Relaxed structures from a DFT study of F on O's site in amorphous InGaZnO4 of low density (4.75 g/cm³)

They can include metastable forms and reference structures, such as a clean host or a free molecule. Learned potentials proposed many of the starting structures, and made any amorphous part.

A periodic cell (FGa24In24O95Zn24, charge +1), relaxed in r2SCAN:
168
Lattice="13.6523 0 0 0 13.6523 0 0 0 13.6523" pbc="T T T"
O 0.524 0.569 0.04
Zn 7.84 5.085 0.147
In 10.969 9.596 0.137
O 6.156 0.527 0.302
In 12.74 12.809 0.368
O 9.718 5.038 0.599
O 1.743 6.45 0.586
O 11.435 7.667 0.57
O 12.607 10.742 0.653
In 2.023 1.81 0.802
O 8.834 9.575 0.789
O 7.529 6.967 1.049
O 6.66 3.944 1.147
In 5.355 7.707 1.148
Zn 9.42 13.498 1.123
Ga 0.588 5.133 1.174
Ga 7.46 10.767 1.288
O 3.524 8.738 1.449
O 4.091 2.025 1.484
O 1.761 3.751 1.493
O 11.285 13.636 1.628
Zn 4.961 0.156 1.763
Ga 2.028 7.74 1.863
O 0.431 8.584 1.934
O 3.691 12.441 2.083
O 6.114 9.885 2.233
O 8.339 12.073 2.153
Ga 13.595 10.376 2.278
Ga 9.826 4.918 2.398
In 12.272 7.608 2.523
In 4.012 10.441 2.521
O 13.58 12.34 2.477
O 8.935 1.019 2.644
O 13.334 5.764 2.652
Zn 8.385 7.171 2.72
O 1.651 1.313 2.889
Zn 10.676 1.688 2.874
Ga 6.446 4.35 2.888
O 10.396 6.611 3.047
O 1.796 10.663 2.998
In 1.885 12.909 3.033
In 3.267 3.227 3.134
O 10.727 3.572 3.131
O 5.534 7.405 3.223
O 6.16 0.277 3.301
O 4.685 4.819 3.335
O 8.084 5.215 3.329
O 12.153 9.675 3.313
O 2.378 6.746 3.444
Zn 12.036 13.048 3.409
Ga 7.899 13.362 3.387
Zn 6.675 8.965 3.841
Ga 4.14 6.506 4.023
O 12.155 1.305 4.121
In 0.387 2.271 4.332
O 6.816 3.167 4.285
O 8.405 8.094 4.343
In 0.759 5.647 4.431
Ga 5.881 1.606 4.476
O 1.837 3.814 4.486
O 3.825 9.977 4.644
O 4.078 1.976 4.684
Ga 2.11 10.601 4.847
Zn 11.238 3.949 4.911
In 10.261 7.087 5.117
O 12.367 7.343 5.093
Zn 12.569 9.509 5.136
O 2.188 12.465 5.087
O 8.177 12.842 5.119
O 11.462 12.501 5.202
O 13.079 4.021 5.273
In 7.876 4.609 5.484
O 4.012 7.168 5.745
O 6.365 9.433 5.679
O 0.822 9.782 5.746
O 9.948 5.068 5.841
Ga 9.759 12.244 5.837
O 0.38 0.998 6.026
Ga 4.616 8.962 6.002
O 5.944 0.974 6.217
Zn 7.555 7.869 6.214
In 11.957 0.668 6.279
F 10.983 2.552 6.419
Ga 4.238 1.762 6.54
O 0.923 6.015 6.523
O 6.902 6.076 6.581
Ga 1.651 13.422 6.568
O 9.454 7.858 6.82
O 9.462 10.755 6.811
Zn 0.369 4.104 6.918
O 9.761 0.124 7.019
O 12.191 9.413 7.04
In 7.601 0.14 7.082
O 8.181 3.391 7.145
In 13.016 7.386 7.165
Zn 7.587 10.261 7.191
O 2.876 0.918 7.385
O 4.984 3.209 7.366
In 2.631 7.244 7.452
Zn 9.967 3.899 7.628
O 3.87 8.994 7.674
In 0.499 10.227 7.806
O 0.99 12.269 7.811
O 6.962 11.987 7.852
Ga 6.677 3.03 8.121
O 0.956 8.248 8.215
O 6.973 8.638 8.163
In 10.919 10.541 8.341
O 12.211 0.692 8.464
O 0.614 3.213 8.506
O 11.572 6.613 8.487
Ga 9.923 7.487 8.496
In 6.765 6.497 8.637
Zn 4.222 4.348 8.731
O 2.91 5.685 8.729
O 7.235 1.419 8.817
Zn 10.289 0.209 8.856
Zn 1.955 1.73 8.939
O 11.206 3.809 9.031
Zn 5.2 9.022 9.152
O 6.225 4.442 9.312
O 12.8 10.918 9.271
Zn 12.595 2.458 9.405
O 8.77 6.322 9.37
Zn 1.477 4.756 9.544
O 10.121 8.999 9.502
In 13.355 12.842 9.521
O 10.124 12.03 9.573
O 3.111 3.062 9.744
In 6.633 11.793 9.819
Ga 11.708 5.362 9.871
O 5.41 7.23 10.006
O 1.087 0.506 10.205
O 13.447 5.313 10.419
O 5.098 10.516 10.37
O 9.93 0.946 10.569
In 7.973 1.368 10.804
Ga 9.349 9.692 11.004
O 7.775 10.524 11.01
O 6.718 13.37 11.141
Zn 6.335 4.191 11.226
Ga 9.01 6.325 11.198
O 13.25 2.601 11.339
O 10.725 5.731 11.418
Ga 3.118 3.127 11.544
In 10.44 12.72 11.539
Zn 5.656 6.962 11.82
O 12.517 13.171 11.832
Ga 0.517 1.063 11.883
Ga 0.076 4.284 11.93
O 1.95 4.582 11.887
O 7.445 5.717 11.969
O 9.098 8.038 11.986
Zn 6.03 10.16 11.998
O 7.264 2.748 12.096
O 10.519 10.623 12.085
O 4.691 3.694 12.251
O 2.313 1.76 12.395
Ga 7.069 12.995 12.91
O 6.269 8.543 12.984
O 8.923 13.244 12.967
Zn 3.032 5.663 13.075
Zn 11.264 5.899 13.354
O 4.715 6.36 13.355
O 12.978 4.86 13.491
Ga 8.035 8.237 13.463
O 6.479 11.373 13.501
In 5.732 2.504 13.638

A periodic cell (FGa24In24O95Zn24, charge +1), relaxed in HSE06:
168
Lattice="13.6523 0 0 0 13.6523 0 0 0 13.6523" pbc="T T T"
O 0.553 0.538 0.061
Zn 7.843 5.084 0.149
In 10.97 9.604 0.129
O 6.133 0.529 0.288
In 12.743 12.816 0.397
O 9.72 5.044 0.608
O 1.727 6.443 0.588
O 11.434 7.683 0.565
O 12.588 10.753 0.665
In 2.014 1.813 0.809
O 8.835 9.576 0.794
O 7.52 6.971 1.042
O 6.658 3.935 1.146
In 5.34 7.703 1.126
Zn 9.426 13.491 1.146
Ga 0.579 5.128 1.182
Ga 7.463 10.77 1.294
O 3.521 8.737 1.448
O 4.077 2.029 1.485
O 1.728 3.735 1.519
O 11.294 13.641 1.644
Zn 4.96 0.158 1.773
Ga 2.021 7.739 1.855
O 0.428 8.583 1.917
O 3.694 12.427 2.086
O 6.109 9.904 2.236
O 8.336 12.071 2.165
Ga 13.589 10.368 2.273
Ga 9.837 4.917 2.402
In 12.269 7.613 2.51
In 4.011 10.434 2.517
O 13.582 12.325 2.494
O 8.953 1.002 2.678
O 13.346 5.786 2.663
Zn 8.385 7.152 2.716
O 1.65 1.289 2.889
Zn 10.696 1.696 2.855
Ga 6.454 4.339 2.887
O 10.404 6.61 3.049
O 1.795 10.656 2.99
In 1.887 12.894 3.016
In 3.281 3.221 3.132
O 10.748 3.577 3.118
O 5.524 7.407 3.19
O 6.177 0.29 3.3
O 4.693 4.812 3.331
O 8.091 5.2 3.325
O 12.165 9.653 3.314
O 2.384 6.732 3.425
Zn 12.044 13.051 3.427
Ga 7.907 13.352 3.408
Zn 6.667 8.966 3.837
Ga 4.145 6.504 4.003
O 12.173 1.308 4.126
In 0.408 2.249 4.331
O 6.819 3.176 4.295
O 8.393 8.079 4.337
In 0.792 5.615 4.414
Ga 5.895 1.61 4.48
O 1.852 3.791 4.478
O 3.82 9.976 4.635
O 4.097 1.985 4.684
Ga 2.11 10.605 4.834
Zn 11.261 3.946 4.901
In 10.241 7.084 5.115
O 12.322 7.367 5.132
Zn 12.576 9.495 5.144
O 2.201 12.465 5.065
O 8.174 12.825 5.136
O 11.445 12.53 5.228
O 13.105 3.997 5.263
In 7.879 4.609 5.489
O 4.003 7.17 5.721
O 6.355 9.424 5.677
O 0.824 9.803 5.743
O 9.948 5.059 5.816
Ga 9.753 12.259 5.877
O 0.392 0.976 6.015
Ga 4.608 8.96 5.992
O 5.948 0.968 6.214
Zn 7.544 7.866 6.214
In 11.973 0.677 6.269
F 10.984 2.543 6.41
Ga 4.248 1.758 6.536
O 0.913 6.026 6.488
Ga 1.676 13.415 6.549
O 6.906 6.066 6.585
O 9.447 7.848 6.818
Zn 0.397 4.117 6.911
O 9.475 10.776 6.863
O 9.721 0.136 7.043
In 7.581 0.129 7.097
O 12.208 9.427 7.063
O 8.175 3.412 7.154
In 13.006 7.389 7.165
Zn 7.59 10.269 7.214
O 2.883 0.917 7.377
O 4.987 3.199 7.366
In 2.629 7.231 7.43
Zn 9.972 3.897 7.617
O 3.857 8.976 7.657
In 0.517 10.213 7.801
O 1.035 12.25 7.789
O 6.944 11.991 7.88
Ga 6.675 3.039 8.121
O 0.961 8.236 8.187
O 6.959 8.635 8.154
O 12.228 0.691 8.442
In 10.953 10.54 8.37
O 0.626 3.222 8.506
O 11.57 6.632 8.496
Ga 9.92 7.506 8.497
In 6.768 6.502 8.632
Zn 4.217 4.336 8.732
O 2.894 5.668 8.688
O 7.224 1.428 8.814
Zn 10.309 0.203 8.862
Zn 1.966 1.73 8.949
O 11.209 3.825 9.027
Zn 5.177 9.012 9.15
O 6.221 4.447 9.309
O 12.851 10.929 9.268
Zn 12.605 2.478 9.404
O 8.761 6.351 9.371
In 13.401 12.847 9.447
O 10.12 9.012 9.509
Zn 1.482 4.762 9.571
O 10.216 12.039 9.597
O 3.125 3.05 9.759
In 6.576 11.799 9.83
Ga 11.699 5.376 9.874
O 5.409 7.219 9.991
O 1.068 0.504 10.217
O 13.431 5.303 10.43
O 5.073 10.509 10.378
O 9.905 0.935 10.57
In 7.96 1.364 10.789
Ga 9.333 9.706 11.005
O 7.755 10.523 10.967
O 6.724 13.366 11.143
Zn 6.337 4.177 11.222
Ga 8.997 6.341 11.195
O 13.238 2.59 11.352
O 10.709 5.746 11.412
Ga 3.113 3.118 11.556
In 10.453 12.742 11.557
Zn 5.674 6.979 11.811
Ga 0.476 1.036 11.902
Ga 0.066 4.27 11.934
O 1.942 4.585 11.856
O 12.497 13.205 11.91
O 7.443 5.713 11.966
O 9.074 8.05 11.983
Zn 6.03 10.172 12.006
O 7.261 2.73 12.086
O 10.489 10.632 12.098
O 4.693 3.666 12.253
O 2.272 1.782 12.407
Ga 7.08 13.009 12.914
Zn 2.995 5.714 13.031
O 6.27 8.551 12.99
O 8.931 13.245 12.983
Zn 11.262 5.902 13.348
O 4.683 6.392 13.322
O 12.98 4.855 13.493
Ga 8.032 8.245 13.472
O 6.505 11.382 13.498
In 5.737 2.501 13.635

A periodic cell (FGa24In24O95Zn24, charge -1), relaxed in r2SCAN:
168
Lattice="13.6523 0 0 0 13.6523 0 0 0 13.6523" pbc="T T T"
Zn 7.822 5.092 0.142
In 10.984 9.607 0.183
O 6.1 0.509 0.25
In 12.79 12.801 0.284
O 9.721 5.108 0.509
O 1.74 6.509 0.642
O 12.671 10.723 0.594
O 11.479 7.7 0.669
In 2.089 1.846 0.777
O 8.813 9.572 0.817
Zn 9.418 13.491 0.981
O 6.701 3.902 1.144
O 7.518 6.953 1.075
Ga 0.598 5.169 1.214
In 5.35 7.721 1.191
Ga 7.439 10.776 1.272
O 11.289 0.019 1.445
O 1.849 3.813 1.396
O 4.142 2.061 1.492
O 3.525 8.746 1.511
Zn 4.95 0.176 1.754
Ga 2.038 7.733 1.974
O 0.449 8.576 2.055
O 8.336 12.117 2.055
O 3.695 12.46 2.095
Ga 9.832 4.965 2.306
O 6.1 9.931 2.26
Ga 13.565 10.371 2.269
O 13.535 12.346 2.443
O 8.978 1.054 2.489
Zn 10.783 1.753 2.485
In 3.984 10.465 2.566
O 13.352 5.723 2.723
In 12.296 7.605 2.691
O 1.637 1.31 2.792
Zn 8.346 7.148 2.759
O 10.848 3.633 2.915
Ga 6.473 4.311 2.888
O 10.343 6.618 3.046
O 1.788 10.709 2.982
In 1.844 12.924 2.985
In 3.284 3.261 3.114
O 6.195 0.316 3.249
O 4.729 4.826 3.337
O 8.109 5.169 3.319
O 5.557 7.425 3.253
O 12.089 9.693 3.255
Ga 7.942 13.423 3.29
Zn 11.971 13.039 3.386
O 2.411 6.683 3.487
O 12.049 1.274 3.921
Zn 6.669 9.005 3.852
Ga 4.165 6.507 4.054
In 0.285 2.209 4.189
O 6.821 3.139 4.302
O 1.759 3.737 4.343
O 8.367 8.099 4.366
Ga 5.865 1.584 4.475
In 0.72 5.518 4.566
O 4.074 1.992 4.67
Zn 11.289 4.095 4.718
O 3.737 10.014 4.699
Ga 2.026 10.692 4.851
O 11.3 11.993 4.873
O 12.274 7.212 5.003
O 8.177 12.836 5.02
In 10.211 7.108 5.133
Zn 12.236 10.201 5.101
O 2.131 12.558 5.063
O 13.025 3.857 5.332
In 10.023 1.58 5.364
In 7.935 4.532 5.497
O 6.328 9.437 5.686
O 0.585 10.053 5.656
O 9.999 5.033 5.831
O 4.07 7.183 5.767
Ga 9.733 12.146 5.757
O 0.426 1.167 5.979
Ga 4.579 8.988 6.022
O 5.893 0.909 6.196
Zn 7.474 7.81 6.204
O 0.955 6.294 6.436
Ga 4.205 1.755 6.532
O 6.928 5.994 6.584
Ga 1.558 13.514 6.553
O 9.374 7.818 6.845
O 9.35 10.751 6.841
F 11.261 2.517 6.949
Zn 13.307 2.676 6.946
O 12.047 9.52 6.947
O 9.639 0.049 6.972
In 13.004 7.553 6.981
In 7.496 13.65 7.084
O 8.265 3.392 7.223
Zn 7.529 10.19 7.209
O 5.009 3.201 7.324
O 2.875 0.914 7.409
In 2.559 7.299 7.415
Zn 10.056 4.018 7.71
O 3.836 9.008 7.693
In 0.403 10.361 7.751
O 6.778 11.884 7.831
O 0.981 12.362 7.844
Ga 6.692 3 8.099
O 0.901 8.411 8.143
O 6.894 8.567 8.152
O 11.627 6.704 8.441
In 10.849 10.584 8.356
Ga 9.95 7.501 8.501
O 0.494 3.022 8.591
O 2.86 5.676 8.632
Zn 10.435 0.239 8.738
Zn 4.198 4.355 8.668
In 6.79 6.451 8.652
O 7.166 1.355 8.77
O 12.268 0.761 8.87
Zn 1.956 1.677 8.997
Zn 1.323 4.686 9.095
O 11.163 3.923 9.232
Zn 5.144 8.936 9.177
O 6.228 4.414 9.282
O 12.731 10.975 9.259
O 8.802 6.326 9.387
O 10.088 9.014 9.518
O 9.977 12.065 9.518
In 13.375 12.872 9.644
Zn 12.445 2.478 9.716
O 3.116 3.077 9.707
In 6.547 11.723 9.815
Ga 11.809 5.505 9.872
O 5.425 7.162 10.048
O 1.279 0.386 10.312
O 13.557 5.329 10.36
O 5.03 10.435 10.395
O 9.908 0.963 10.482
In 7.95 1.281 10.746
Ga 9.319 9.685 11.034
O 7.715 10.462 10.983
O 6.62 13.329 11.092
Zn 6.417 4.154 11.18
Ga 9.066 6.33 11.215
O 10.831 5.908 11.423
O 13.39 2.638 11.49
Ga 3.179 3.244 11.497
In 10.412 12.732 11.459
O 12.454 13.067 11.83
Ga 0.778 1.141 11.886
Ga 0.205 4.383 11.923
Zn 5.656 6.889 11.867
O 2.041 4.617 12.02
O 7.489 5.69 11.951
O 9.08 8.039 12.016
Zn 5.994 10.1 12.004
O 7.281 2.679 12.053
O 10.457 10.628 12.125
O 4.775 3.744 12.211
O 2.514 1.81 12.397
O 8.844 13.261 12.845
Ga 7 12.973 12.86
O 6.261 8.512 13.014
Zn 3.067 5.631 13.259
Zn 11.336 5.996 13.366
O 4.768 6.316 13.446
O 13.034 4.95 13.469
Ga 8.032 8.224 13.497
O 6.446 11.347 13.478
O 0.673 0.5 13.629
In 5.746 2.502 13.596

A periodic cell (FGa24In24O95Zn24, charge -1), relaxed in HSE06:
168
Lattice="13.6523 0 0 0 13.6523 0 0 0 13.6523" pbc="T T T"
Zn 7.832 5.093 0.143
O 6.074 0.515 0.235
In 10.994 9.609 0.168
In 12.798 12.8 0.283
O 9.726 5.108 0.521
O 1.715 6.513 0.644
O 12.665 10.728 0.592
O 11.478 7.717 0.679
In 2.073 1.848 0.791
O 8.812 9.576 0.817
Zn 9.43 13.469 1.003
O 6.7 3.896 1.14
O 7.512 6.958 1.062
Ga 0.587 5.168 1.224
In 5.339 7.727 1.171
Ga 7.436 10.774 1.275
O 11.301 0.003 1.437
O 1.794 3.788 1.432
O 4.13 2.071 1.488
O 3.522 8.751 1.508
Zn 4.949 0.182 1.763
Ga 2.032 7.738 1.967
O 0.447 8.58 2.058
O 8.324 12.109 2.069
O 3.701 12.449 2.105
Ga 9.842 4.961 2.314
O 6.093 9.943 2.263
Ga 13.565 10.373 2.261
O 13.555 12.338 2.435
O 9.003 1.031 2.514
Zn 10.805 1.747 2.492
In 3.98 10.46 2.567
O 13.362 5.749 2.738
Zn 8.348 7.132 2.748
In 12.293 7.624 2.708
O 1.659 1.285 2.794
O 10.842 3.63 2.926
Ga 6.484 4.3 2.885
O 10.344 6.616 3.044
O 1.794 10.704 2.988
In 1.854 12.908 2.986
In 3.303 3.253 3.111
O 6.211 0.334 3.247
O 5.55 7.424 3.219
O 4.743 4.814 3.337
O 8.112 5.16 3.314
O 12.105 9.703 3.26
Ga 7.948 13.413 3.303
Zn 11.993 13.043 3.39
O 2.429 6.668 3.455
Zn 6.659 9.002 3.85
O 12.114 1.281 3.876
Ga 4.175 6.503 4.034
In 0.32 2.195 4.185
O 6.834 3.144 4.309
O 1.791 3.72 4.343
O 8.35 8.082 4.358
Ga 5.883 1.588 4.483
In 0.767 5.496 4.542
O 4.098 1.997 4.673
Zn 11.32 4.093 4.718
O 3.737 10.016 4.696
Ga 2.03 10.694 4.852
O 11.29 12.008 4.881
O 12.221 7.276 5.01
O 8.179 12.835 5.034
In 10.184 7.103 5.126
Zn 12.245 10.222 5.109
O 2.139 12.556 5.061
O 13.063 3.859 5.311
In 9.978 1.574 5.383
In 7.94 4.536 5.497
O 4.065 7.183 5.74
O 6.32 9.429 5.686
O 0.594 10.079 5.675
O 9.998 5.026 5.809
Ga 9.732 12.149 5.779
O 0.46 1.167 5.976
Ga 4.572 8.982 6.013
O 5.904 0.903 6.195
Zn 7.463 7.804 6.205
O 0.945 6.356 6.364
Ga 4.213 1.741 6.529
O 6.934 5.981 6.589
Ga 1.57 13.502 6.558
O 9.366 7.804 6.841
F 11.28 2.533 6.932
Zn 13.335 2.68 6.926
O 9.357 10.764 6.873
O 9.608 0.047 6.999
In 12.994 7.577 6.961
O 12.06 9.544 6.965
In 7.479 13.635 7.1
O 8.263 3.392 7.215
Zn 7.528 10.194 7.22
O 5.007 3.182 7.33
O 2.89 0.9 7.411
In 2.543 7.292 7.391
Zn 10.062 4.008 7.703
O 3.821 8.986 7.676
In 0.415 10.361 7.765
O 6.768 11.885 7.858
O 0.988 12.359 7.85
Ga 6.693 3.004 8.092
O 0.896 8.406 8.125
O 6.879 8.56 8.143
O 11.63 6.72 8.439
In 10.871 10.579 8.38
Ga 9.95 7.51 8.495
O 0.5 3.011 8.587
O 2.843 5.659 8.577
In 6.796 6.454 8.648
Zn 4.192 4.346 8.661
Zn 10.432 0.224 8.76
O 7.158 1.361 8.766
O 12.262 0.747 8.905
Zn 1.968 1.668 9.004
Zn 1.329 4.67 9.129
O 11.167 3.937 9.231
Zn 5.119 8.919 9.174
O 6.231 4.415 9.271
O 12.758 10.975 9.27
O 8.797 6.343 9.385
O 10.078 9.018 9.517
O 10.022 12.049 9.543
Zn 12.456 2.483 9.711
O 3.096 3.095 9.726
In 13.378 12.867 9.659
In 6.494 11.72 9.827
Ga 11.806 5.519 9.869
O 5.424 7.145 10.033
O 1.275 0.38 10.326
O 13.548 5.322 10.37
O 5.005 10.422 10.402
O 9.868 0.937 10.497
In 7.925 1.273 10.733
Ga 9.299 9.692 11.027
O 7.693 10.46 10.955
O 6.617 13.319 11.094
Zn 6.424 4.144 11.171
Ga 9.06 6.342 11.208
O 10.824 5.924 11.416
O 13.398 2.638 11.499
Ga 3.179 3.251 11.515
In 10.402 12.731 11.477
O 12.433 13.047 11.848
Ga 0.789 1.148 11.895
Ga 0.195 4.382 11.933
O 7.493 5.684 11.945
Zn 5.684 6.909 11.857
O 7.274 2.661 12.041
O 2.033 4.625 12.012
O 9.055 8.045 12.006
Zn 5.987 10.115 12.014
O 10.431 10.617 12.132
O 4.784 3.728 12.206
O 2.506 1.827 12.418
Ga 7 12.982 12.866
O 8.841 13.241 12.867
O 6.264 8.522 13.018
Zn 3.029 5.717 13.198
Zn 11.332 6.007 13.366
O 4.738 6.358 13.414
O 13.03 4.952 13.475
Ga 8.032 8.233 13.501
O 6.454 11.356 13.481
O 0.677 0.498 13.627
In 5.748 2.504 13.592
